Relaxed structures from a DFT study of F at the coincidence interface of Rh(111) with N-terminated WC-type TaN(0001)

They can include metastable forms and reference structures, such as a clean host or a free molecule. Learned potentials proposed many of the starting structures, and made any amorphous part.

A periodic cell (FN52Rh95Ta39), relaxed in r2SCAN with the first 42 atoms held:
187
Lattice="10.7495 0 0 -5.3747 9.3093 0 -5.3747 3.1031 22.7178" pbc="T T T"
Ta 5.364 3.093 19.242
Ta -2.479 3.802 19.221
Ta 3.282 5.258 19.212
Ta -4.564 5.951 19.209
Ta -1.654 6.655 19.212
Ta 1.223 7.398 19.221
Ta -6.622 8.13 19.209
Ta -3.706 8.823 19.209
Ta -0.821 9.541 19.242
Ta -8.687 10.27 19.242
Ta -5.771 10.991 19.212
Ta -2.888 11.704 19.221
Ta 0.41 4.532 19.253
N -2.947 5.473 20.343
N 2.905 6.968 20.343
N -4.964 7.635 20.312
N -4.101 10.463 20.343
N -0.821 3.292 20.441
N 2.099 4.085 20.441
N -5.826 4.811 20.35
N -0.047 6.218 20.441
N -2.087 8.3 20.35
N 0.832 9.041 20.45
N -6.979 9.793 20.35
N -1.27 11.221 20.45
N -9.081 11.952 20.45
Rh 0.444 7.637 22.11
Rh -7.671 12.317 22.11
Rh -2.291 12.259 22.11
Rh 1.814 5.198 22.228
Rh -6.22 5.251 22.236
Rh -3.533 5.37 22.234
Rh -0.868 5.414 22.228
Rh -7.641 7.527 22.234
Rh -2.272 7.739 22.236
Rh -9.038 9.901 22.182
Rh -6.401 9.914 22.236
Rh -3.719 10.006 22.234
Rh -0.965 10.03 22.182
Rh -10.265 12.283 22.182
Rh -5.089 12.293 22.228
Rh -4.964 7.635 22.28
Rh 0.439 1.449 1.693
Rh 5.778 1.448 1.693
Rh 8.485 1.435 1.686
Rh 3.111 1.466 1.677
Rh -0.929 3.763 1.705
Rh 1.754 3.793 1.704
Rh 4.437 3.8 1.685
Rh 7.123 3.751 1.675
Rh -2.305 6.08 1.695
Rh 0.385 6.098 1.702
Rh 3.075 6.133 1.69
Rh 5.763 6.097 1.663
Rh -3.609 8.431 1.653
Rh -0.964 8.42 1.687
Rh 1.724 8.439 1.674
Rh 4.434 8.449 1.66
Rh -0.955 0.683 3.866
Rh 1.736 0.692 3.882
Rh 4.428 0.695 3.866
Rh 7.111 0.686 3.866
Rh -2.298 3.011 3.878
Rh 0.395 3.012 3.886
Rh 3.091 3.014 3.878
Rh 5.776 3.012 3.869
Rh -3.641 5.341 3.875
Rh -0.956 5.343 3.882
Rh 1.745 5.346 3.884
Rh 4.437 5.341 3.866
Rh -4.979 7.67 3.866
Rh -2.293 7.677 3.875
Rh 0.396 7.677 3.87
Rh 3.09 7.674 3.868
Rh -3.646 6.905 6.046
Rh 4.42 2.249 6.089
Rh -0.956 2.258 6.07
Rh 1.737 2.256 6.075
Rh 7.104 2.255 6.088
Rh -2.303 4.572 6.078
Rh 0.389 4.581 6.07
Rh 3.068 4.572 6.063
Rh 5.756 4.571 6.078
Rh -0.952 6.906 6.06
Rh 1.722 6.913 6.059
Rh 4.401 6.901 6.074
Rh -4.984 9.239 6.053
Rh -2.292 9.234 6.062
Rh 0.39 9.242 6.081
Rh 3.071 9.244 6.074
Rh 3.118 6.121 8.205
Rh 5.784 6.142 8.236
Rh -2.287 6.185 8.241
Rh 0.381 6.18 8.235
Rh -3.647 8.489 8.228
Rh 4.426 8.472 8.232
Rh 0.342 1.506 8.26
Rh 3.05 1.495 8.282
Rh 5.757 1.494 8.261
Rh 8.428 1.51 8.274
Rh 1.702 3.786 8.281
Rh 4.4 3.784 8.296
Rh 7.098 3.828 8.279
Rh -0.98 3.863 8.287
Rh -0.941 8.509 8.266
Rh 1.751 8.473 8.267
F 2.082 5.672 10.163
Rh 4.553 5.313 10.434
Rh -3.578 5.452 10.435
Rh -0.888 5.539 10.432
Rh -4.977 7.698 10.381
Rh 3.113 7.657 10.431
Rh -2.295 7.803 10.402
Rh -6.407 9.961 10.433
Rh -3.74 10.056 10.418
Rh 5.801 3.035 10.488
Rh -2.311 3.132 10.545
Rh 0.277 3.104 10.457
Rh 0.412 7.819 10.505
Rh 1.732 10.034 10.47
Rh -1.015 10.118 10.505
Rh 2.912 3.061 10.561
N 4.148 1.866 12.236
N 7.048 2.599 12.188
N -0.817 3.251 12.217
N 2.13 3.961 12.247
N -0.031 6.152 12.208
N 0.834 9.011 12.197
N 4.945 4.795 12.297
N -2.937 5.455 12.31
N 2.939 6.943 12.296
N -2.1 8.271 12.316
N -6.971 9.762 12.315
N -4.097 10.419 12.332
N -4.953 7.619 12.351
Ta 2.508 2.347 13.445
Ta 5.386 3.069 13.421
Ta -2.471 3.769 13.43
Ta 0.437 4.488 13.37
Ta 3.283 5.214 13.412
Ta -1.633 6.615 13.431
Ta 1.234 7.351 13.402
Ta -0.805 9.5 13.417
Ta 2.069 10.238 13.415
Ta -4.554 5.919 13.454
Ta -6.623 8.097 13.454
Ta -3.698 8.787 13.464
Ta -5.765 10.962 13.451
N -3.717 2.592 14.903
N -0.815 3.313 14.912
N 2.07 4.034 14.918
N 4.962 4.739 14.924
N -2.887 5.442 14.93
N 0.004 6.168 14.906
N 2.88 6.902 14.925
N -4.96 7.611 14.944
N -2.05 8.323 14.931
N 0.825 9.045 14.901
N -7.035 9.771 14.931
N -4.115 10.482 14.943
N -1.22 11.195 14.916
Ta 2.49 2.37 16.333
Ta 5.378 3.08 16.33
Ta -2.476 3.792 16.327
Ta 0.417 4.513 16.322
Ta 3.303 5.232 16.321
Ta -4.548 5.939 16.329
Ta -1.648 6.653 16.324
Ta 1.237 7.379 16.319
Ta -6.62 8.099 16.329
Ta -3.711 8.81 16.332
Ta -0.82 9.527 16.329
Ta 2.066 10.244 16.328
Ta -5.781 10.963 16.331
N -0.816 3.329 17.74
N 2.063 4.054 17.74
N 4.954 4.753 17.728
N -2.895 5.455 17.722
N -0.003 6.183 17.738
N 2.877 6.919 17.72
N -4.961 7.623 17.717
N -2.055 8.336 17.729
N -7.032 9.782 17.729
N -4.115 10.496 17.725
N -3.72 2.604 17.752
N 0.821 9.058 17.75
N -1.232 11.208 17.753

A periodic cell (FN52Rh95Ta39), relaxed in r2SCAN with the first 42 atoms held:
187
Lattice="10.7495 0 0 -5.3747 9.3093 0 -5.3747 3.1031 22.7178" pbc="T T T"
Ta 5.364 3.093 19.242
Ta -2.479 3.802 19.221
Ta 3.282 5.258 19.212
Ta -4.564 5.951 19.209
Ta -1.654 6.655 19.212
Ta 1.223 7.398 19.221
Ta -6.622 8.13 19.209
Ta -3.706 8.823 19.209
Ta -0.821 9.541 19.242
Ta -8.687 10.27 19.242
Ta -5.771 10.991 19.212
Ta -2.888 11.704 19.221
Ta 0.41 4.532 19.253
N -2.947 5.473 20.343
N 2.905 6.968 20.343
N -4.964 7.635 20.312
N -4.101 10.463 20.343
N -0.821 3.292 20.441
N 2.099 4.085 20.441
N -5.826 4.811 20.35
N -0.047 6.218 20.441
N -2.087 8.3 20.35
N 0.832 9.041 20.45
N -6.979 9.793 20.35
N -1.27 11.221 20.45
N -9.081 11.952 20.45
Rh 0.444 7.637 22.11
Rh -7.671 12.317 22.11
Rh -2.291 12.259 22.11
Rh 1.814 5.198 22.228
Rh -6.22 5.251 22.236
Rh -3.533 5.37 22.234
Rh -0.868 5.414 22.228
Rh -7.641 7.527 22.234
Rh -2.272 7.739 22.236
Rh -9.038 9.901 22.182
Rh -6.401 9.914 22.236
Rh -3.719 10.006 22.234
Rh -0.965 10.03 22.182
Rh -10.265 12.283 22.182
Rh -5.089 12.293 22.228
Rh -4.964 7.635 22.28
Rh 0.443 1.412 1.69
Rh 3.118 1.43 1.67
Rh 5.785 1.417 1.69
Rh 8.493 1.402 1.682
Rh -0.923 3.721 1.699
Rh 7.134 3.717 1.675
Rh 1.756 3.759 1.705
Rh 4.442 3.768 1.683
Rh -2.291 6.038 1.693
Rh 0.391 6.066 1.707
Rh 3.08 6.1 1.69
Rh 5.771 6.058 1.655
Rh -3.604 8.388 1.657
Rh -0.954 8.387 1.682
Rh 1.73 8.409 1.675
Rh 4.439 8.415 1.655
Rh -0.938 0.623 3.859
Rh 1.756 0.624 3.864
Rh 4.444 0.637 3.859
Rh 7.125 0.631 3.863
Rh -2.286 2.955 3.882
Rh 0.416 2.951 3.892
Rh 3.105 2.957 3.869
Rh 5.786 2.959 3.863
Rh -3.626 5.289 3.87
Rh -0.937 5.288 3.889
Rh 1.762 5.291 3.885
Rh 4.449 5.284 3.864
Rh -4.964 7.611 3.855
Rh -2.276 7.617 3.859
Rh 0.415 7.618 3.873
Rh 3.104 7.616 3.869
Rh 4.438 6.833 6.047
Rh -4.959 9.159 6.049
Rh -2.274 9.159 6.048
Rh -0.935 2.181 6.057
Rh 1.76 2.172 6.067
Rh 4.441 2.167 6.082
Rh 7.124 2.179 6.08
Rh -2.284 4.493 6.066
Rh 0.411 4.501 6.059
Rh 3.096 4.495 6.068
Rh 5.774 4.493 6.074
Rh -3.623 6.821 6.052
Rh -0.926 6.843 6.077
Rh 1.757 6.835 6.075
Rh 0.423 9.166 6.069
Rh 3.102 9.172 6.061
Rh 0.357 1.376 8.24
Rh -0.966 3.727 8.249
Rh 3.124 6.002 8.246
Rh 5.789 6.049 8.232
Rh -2.26 6.068 8.23
Rh -3.617 8.379 8.236
Rh -0.896 8.359 8.181
Rh 4.428 8.363 8.228
Rh 3.065 1.372 8.255
Rh 5.789 1.394 8.258
Rh 8.424 1.402 8.274
Rh 1.754 3.655 8.27
Rh 4.438 3.662 8.29
Rh 7.106 3.737 8.293
Rh 0.467 6.032 8.258
Rh 1.762 8.364 8.288
F -1.03 9.419 10.175
Rh 0.272 2.914 10.415
Rh 1.866 5.076 10.446
Rh 4.532 5.206 10.415
Rh -0.865 5.315 10.368
Rh -3.535 5.407 10.43
Rh 3.15 7.491 10.42
Rh -4.976 7.598 10.384
Rh -2.249 7.67 10.435
Rh -6.425 9.89 10.411
Rh -3.784 9.939 10.443
Rh 3.136 2.752 10.528
Rh 5.806 2.89 10.507
Rh -2.32 3.052 10.542
Rh 1.697 9.866 10.484
Rh 0.584 7.42 10.602
N 4.111 1.979 12.207
N 7.026 2.651 12.197
N -0.823 3.306 12.23
N -0.034 6.266 12.234
N 0.817 9.08 12.194
N 2.087 4.147 12.258
N 4.933 4.851 12.314
N -2.948 5.496 12.322
N 2.926 6.985 12.327
N -2.081 8.336 12.293
N -6.967 9.793 12.312
N -4.12 10.49 12.311
N -4.974 7.651 12.35
Ta 2.487 2.429 13.422
Ta 5.361 3.12 13.412
Ta -2.477 3.814 13.43
Ta 0.397 4.558 13.41
Ta -1.662 6.68 13.44
Ta 1.226 7.435 13.433
Ta -3.696 8.843 13.437
Ta -0.829 9.589 13.382
Ta 2.062 10.28 13.412
Ta 3.281 5.28 13.454
Ta -4.558 5.973 13.46
Ta -6.624 8.153 13.464
Ta -5.773 11.014 13.45
N -3.723 2.628 14.905
N -0.824 3.355 14.92
N 2.057 4.08 14.924
N 4.953 4.776 14.935
N -2.898 5.482 14.937
N -0.011 6.214 14.917
N 2.873 6.948 14.942
N -4.962 7.651 14.944
N -2.065 8.367 14.924
N 0.82 9.091 14.903
N -7.036 9.808 14.934
N -4.12 10.525 14.93
N -1.24 11.241 14.905
Ta 2.482 2.4 16.327
Ta 5.371 3.108 16.328
Ta -2.483 3.82 16.328
Ta 0.409 4.545 16.331
Ta 3.297 5.263 16.333
Ta -4.553 5.968 16.332
Ta -1.657 6.686 16.327
Ta 1.229 7.412 16.33
Ta -6.622 8.13 16.333
Ta -3.716 8.842 16.326
Ta -0.829 9.559 16.318
Ta 2.061 10.274 16.328
Ta -5.785 10.993 16.33
N -0.821 3.345 17.742
N 2.059 4.07 17.743
N 4.952 4.77 17.731
N -2.899 5.473 17.723
N -0.009 6.202 17.742
N 2.874 6.94 17.725
N -4.963 7.643 17.717
N -2.059 8.358 17.727
N -7.035 9.801 17.731
N -4.117 10.515 17.723
N -1.237 11.226 17.75
N -3.724 2.622 17.752
N 0.815 9.079 17.75

A periodic cell (FN52Rh95Ta39), relaxed in r2SCAN with the first 42 atoms held:
187
Lattice="10.7495 0 0 -5.3747 9.3093 0 -5.3747 3.1031 22.7178" pbc="T T T"
Ta 5.364 3.093 19.242
Ta -2.479 3.802 19.221
Ta 3.282 5.258 19.212
Ta -4.564 5.951 19.209
Ta -1.654 6.655 19.212
Ta 1.223 7.398 19.221
Ta -6.622 8.13 19.209
Ta -3.706 8.823 19.209
Ta -0.821 9.541 19.242
Ta -8.687 10.27 19.242
Ta -5.771 10.991 19.212
Ta -2.888 11.704 19.221
Ta 0.41 4.532 19.253
N -2.947 5.473 20.343
N 2.905 6.968 20.343
N -4.964 7.635 20.312
N -4.101 10.463 20.343
N -0.821 3.292 20.441
N 2.099 4.085 20.441
N -5.826 4.811 20.35
N -0.047 6.218 20.441
N -2.087 8.3 20.35
N 0.832 9.041 20.45
N -6.979 9.793 20.35
N -1.27 11.221 20.45
N -9.081 11.952 20.45
Rh 0.444 7.637 22.11
Rh -7.671 12.317 22.11
Rh -2.291 12.259 22.11
Rh 1.814 5.198 22.228
Rh -6.22 5.251 22.236
Rh -3.533 5.37 22.234
Rh -0.868 5.414 22.228
Rh -7.641 7.527 22.234
Rh -2.272 7.739 22.236
Rh -9.038 9.901 22.182
Rh -6.401 9.914 22.236
Rh -3.719 10.006 22.234
Rh -0.965 10.03 22.182
Rh -10.265 12.283 22.182
Rh -5.089 12.293 22.228
Rh -4.964 7.635 22.28
Rh 0.447 1.427 1.688
Rh 3.115 1.446 1.673
Rh 5.784 1.431 1.692
Rh 8.494 1.417 1.687
Rh -0.919 3.743 1.706
Rh 7.131 3.733 1.674
Rh 1.759 3.775 1.707
Rh 4.443 3.782 1.684
Rh -2.295 6.056 1.688
Rh 0.393 6.08 1.702
Rh 3.082 6.115 1.69
Rh 5.77 6.075 1.655
Rh -3.605 8.407 1.655
Rh -0.955 8.402 1.682
Rh 1.731 8.423 1.672
Rh 4.44 8.433 1.659
Rh -0.943 0.654 3.873
Rh 1.757 0.653 3.874
Rh 4.444 0.664 3.863
Rh 7.123 0.659 3.862
Rh -2.287 2.983 3.877
Rh 0.41 2.982 3.895
Rh 3.108 2.982 3.875
Rh 5.79 2.983 3.868
Rh -3.626 5.313 3.869
Rh -0.941 5.314 3.882
Rh 1.761 5.316 3.879
Rh 4.452 5.312 3.863
Rh -4.962 7.639 3.856
Rh -2.278 7.645 3.857
Rh 0.41 7.649 3.87
Rh 3.104 7.644 3.866
Rh -3.621 6.86 6.047
Rh 4.441 6.876 6.048
Rh -4.954 9.202 6.046
Rh -0.935 2.217 6.064
Rh 1.764 2.211 6.067
Rh 4.444 2.204 6.087
Rh 7.123 2.214 6.094
Rh -2.284 4.533 6.077
Rh 0.412 4.541 6.069
Rh 3.1 4.536 6.063
Rh 5.779 4.532 6.071
Rh -0.932 6.869 6.053
Rh 1.754 6.873 6.052
Rh -2.273 9.194 6.057
Rh 0.411 9.195 6.083
Rh 3.092 9.206 6.071
Rh 0.371 1.434 8.244
Rh 0.446 6.08 8.201
Rh 3.126 6.067 8.239
Rh 5.795 6.09 8.231
Rh -3.623 8.421 8.233
Rh 1.78 8.435 8.236
Rh 4.443 8.425 8.227
Rh 3.092 1.413 8.276
Rh 5.787 1.417 8.284
Rh 8.442 1.456 8.281
Rh 1.747 3.717 8.251
Rh 4.452 3.726 8.269
Rh -0.963 3.799 8.27
Rh 7.124 3.783 8.286
Rh -2.243 6.139 8.252
Rh -0.91 8.434 8.264
F 1.021 7.257 10.332
Rh 0.289 3.005 10.414
Rh 1.857 5.143 10.433
Rh 4.532 5.242 10.414
Rh -3.549 5.41 10.426
Rh -4.997 7.647 10.38
Rh 3.178 7.579 10.439
Rh -2.26 7.74 10.399
Rh -6.393 9.962 10.427
Rh -3.72 9.982 10.425
Rh 3.033 2.926 10.503
Rh 5.844 2.96 10.507
Rh -2.276 3.113 10.532
Rh -0.839 5.524 10.456
Rh 1.693 9.903 10.525
Rh -0.962 9.989 10.49
N 4.128 1.902 12.202
N 7.02 2.642 12.212
N -0.835 3.276 12.228
N 2.098 4.093 12.244
N 0.858 9.105 12.228
N 4.927 4.827 12.309
N -2.957 5.465 12.313
N -0.076 6.148 12.281
N 2.885 6.981 12.305
N -4.961 7.634 12.349
N -2.093 8.306 12.29
N -6.996 9.786 12.304
N -4.097 10.461 12.309
Ta 2.5 2.394 13.432
Ta 5.359 3.103 13.42
Ta -2.486 3.792 13.435
Ta 0.409 4.511 13.418
Ta 3.277 5.262 13.449
Ta -1.659 6.65 13.422
Ta 1.195 7.391 13.399
Ta -6.624 8.123 13.446
Ta -0.817 9.538 13.404
Ta 2.058 10.271 13.42
Ta -5.765 10.982 13.439
Ta -4.566 5.947 13.457
Ta -3.703 8.827 13.45
N -3.729 2.617 14.912
N -0.823 3.328 14.92
N 2.063 4.058 14.924
N 4.952 4.761 14.933
N -2.899 5.464 14.933
N -0.012 6.191 14.925
N 2.875 6.925 14.928
N -4.965 7.633 14.941
N -2.06 8.349 14.926
N 0.815 9.069 14.906
N -7.034 9.785 14.928
N -4.117 10.505 14.931
N -1.237 11.215 14.906
Ta 2.483 2.386 16.329
Ta 5.371 3.095 16.331
Ta -2.483 3.807 16.33
Ta 0.409 4.529 16.333
Ta 3.297 5.25 16.33
Ta -4.554 5.956 16.33
Ta -1.657 6.671 16.326
Ta 1.229 7.396 16.319
Ta -6.624 8.115 16.327
Ta -3.716 8.827 16.328
Ta -0.828 9.544 16.326
Ta 2.061 10.259 16.33
Ta -5.785 10.977 16.328
N -0.821 3.335 17.742
N 2.059 4.061 17.743
N 4.951 4.763 17.731
N -2.9 5.465 17.723
N -0.008 6.194 17.741
N 2.871 6.931 17.721
N -4.965 7.634 17.716
N -2.06 8.347 17.728
N -7.035 9.792 17.729
N -4.118 10.505 17.723
N -3.724 2.613 17.753
N 0.816 9.068 17.75
N -1.237 11.217 17.752

A periodic cell (FN52Rh95Ta39), relaxed in r2SCAN with the first 42 atoms held:
187
Lattice="10.7495 0 0 -5.3747 9.3093 0 -5.3747 3.1031 22.7178" pbc="T T T"
Ta 5.364 3.093 19.242
Ta -2.479 3.802 19.221
Ta 3.282 5.258 19.212
Ta -4.564 5.951 19.209
Ta -1.654 6.655 19.212
Ta 1.223 7.398 19.221
Ta -6.622 8.13 19.209
Ta -3.706 8.823 19.209
Ta -0.821 9.541 19.242
Ta -8.687 10.27 19.242
Ta -5.771 10.991 19.212
Ta -2.888 11.704 19.221
Ta 0.41 4.532 19.253
N -2.947 5.473 20.343
N 2.905 6.968 20.343
N -4.964 7.635 20.312
N -4.101 10.463 20.343
N -0.821 3.292 20.441
N 2.099 4.085 20.441
N -5.826 4.811 20.35
N -0.047 6.218 20.441
N -2.087 8.3 20.35
N 0.832 9.041 20.45
N -6.979 9.793 20.35
N -1.27 11.221 20.45
N -9.081 11.952 20.45
Rh 0.444 7.637 22.11
Rh -7.671 12.317 22.11
Rh -2.291 12.259 22.11
Rh 1.814 5.198 22.228
Rh -6.22 5.251 22.236
Rh -3.533 5.37 22.234
Rh -0.868 5.414 22.228
Rh -7.641 7.527 22.234
Rh -2.272 7.739 22.236
Rh -9.038 9.901 22.182
Rh -6.401 9.914 22.236
Rh -3.719 10.006 22.234
Rh -0.965 10.03 22.182
Rh -10.265 12.283 22.182
Rh -5.089 12.293 22.228
Rh -4.964 7.635 22.28
Rh 0.42 1.441 1.691
Rh 5.76 1.441 1.694
Rh 8.467 1.428 1.684
Rh 3.095 1.458 1.675
Rh 7.105 3.745 1.671
Rh -0.945 3.759 1.705
Rh 1.736 3.785 1.707
Rh 4.418 3.793 1.685
Rh -2.321 6.073 1.689
Rh 0.367 6.096 1.71
Rh 3.052 6.125 1.689
Rh 5.742 6.086 1.654
Rh -3.632 8.418 1.656
Rh -0.988 8.421 1.679
Rh 1.702 8.431 1.68
Rh 4.41 8.443 1.653
Rh -5.013 7.657 3.849
Rh -0.984 0.671 3.862
Rh 1.713 0.67 3.866
Rh 4.404 0.688 3.877
Rh 7.085 0.68 3.868
Rh -2.328 3 3.874
Rh 0.367 2.995 3.886
Rh 3.062 3 3.876
Rh 5.75 3.003 3.865
Rh -3.673 5.331 3.865
Rh -0.989 5.33 3.887
Rh 1.71 5.335 3.884
Rh 4.404 5.328 3.863
Rh -2.328 7.663 3.868
Rh 0.368 7.669 3.884
Rh 3.054 7.661 3.867
Rh -3.679 6.887 6.045
Rh 4.378 6.899 6.038
Rh -5.017 9.22 6.039
Rh -1 2.24 6.062
Rh 1.704 2.229 6.066
Rh 4.388 2.235 6.089
Rh 7.061 2.246 6.099
Rh -2.353 4.561 6.072
Rh 0.342 4.56 6.066
Rh 3.034 4.554 6.051
Rh 5.708 4.562 6.082
Rh -0.993 6.894 6.053
Rh 1.694 6.892 6.09
Rh -2.318 9.217 6.06
Rh 0.356 9.229 6.085
Rh 3.035 9.234 6.071
Rh 0.29 1.469 8.231
Rh -1.078 3.818 8.248
Rh 0.338 6.143 8.245
Rh 3.014 6.103 8.165
Rh 5.723 6.141 8.236
Rh -2.357 6.169 8.245
Rh 4.372 8.44 8.233
Rh -3.687 8.474 8.219
Rh 3.017 1.475 8.276
Rh 5.709 1.516 8.308
Rh 8.363 1.484 8.279
Rh 1.642 3.762 8.25
Rh 4.343 3.795 8.287
Rh 6.998 3.835 8.295
Rh -0.973 8.501 8.274
Rh 1.687 8.462 8.272
F 3.82 5.705 10.258
Rh 0.08 3.007 10.421
Rh 1.53 5.202 10.433
Rh -1.009 5.449 10.397
Rh 3.047 7.646 10.448
Rh -4.999 7.72 10.366
Rh -2.326 7.796 10.404
Rh -6.448 9.981 10.423
Rh -3.791 10.032 10.406
Rh -2.567 3.035 10.529
Rh 2.845 2.974 10.514
Rh -3.653 5.457 10.462
Rh 0.405 7.625 10.523
Rh 1.679 9.909 10.513
Rh -1.003 10.127 10.499
Rh 5.498 3.363 10.621
N 4.167 1.863 12.235
N 7.111 2.608 12.233
N 2.174 4.059 12.188
N 5.042 4.64 12.242
N -0.008 6.214 12.23
N 0.86 9.041 12.22
N -0.715 3.277 12.274
N -2.893 5.446 12.293
N 2.912 6.946 12.31
N -4.926 7.617 12.326
N -2.082 8.282 12.31
N -6.927 9.771 12.325
N -4.076 10.431 12.325
Ta 2.53 2.375 13.426
Ta 5.424 3.046 13.442
Ta -2.412 3.778 13.43
Ta 0.478 4.533 13.408
Ta 3.366 5.223 13.398
Ta -4.541 5.911 13.397
Ta -1.622 6.631 13.447
Ta 1.255 7.386 13.44
Ta -6.599 8.087 13.438
Ta -0.796 9.509 13.421
Ta 2.11 10.244 13.429
Ta -3.677 8.798 13.462
Ta -5.731 10.973 13.456
N -3.685 2.596 14.918
N -0.787 3.325 14.927
N 2.101 4.049 14.9
N 4.987 4.742 14.915
N -2.871 5.451 14.921
N 0.022 6.182 14.92
N 2.906 6.914 14.929
N -4.944 7.611 14.933
N -2.039 8.331 14.932
N 0.843 9.056 14.916
N -7.013 9.773 14.935
N -4.094 10.493 14.937
N -1.214 11.198 14.918
Ta 2.504 2.377 16.327
Ta 5.394 3.085 16.335
Ta -2.46 3.798 16.33
Ta 0.435 4.521 16.329
Ta 3.322 5.239 16.315
Ta -4.532 5.944 16.316
Ta -1.637 6.66 16.328
Ta 1.253 7.385 16.329
Ta -6.602 8.103 16.326
Ta -3.699 8.814 16.329
Ta -0.809 9.533 16.333
Ta 2.083 10.248 16.335
Ta -5.764 10.969 16.334
N -0.806 3.332 17.742
N 2.077 4.058 17.739
N 4.965 4.758 17.726
N -2.889 5.458 17.721
N 0.004 6.186 17.743
N 2.89 6.92 17.72
N -4.951 7.623 17.713
N -2.048 8.339 17.731
N -7.021 9.783 17.731
N -4.104 10.5 17.724
N -3.71 2.608 17.755
N 0.829 9.062 17.754
N -1.225 11.212 17.753
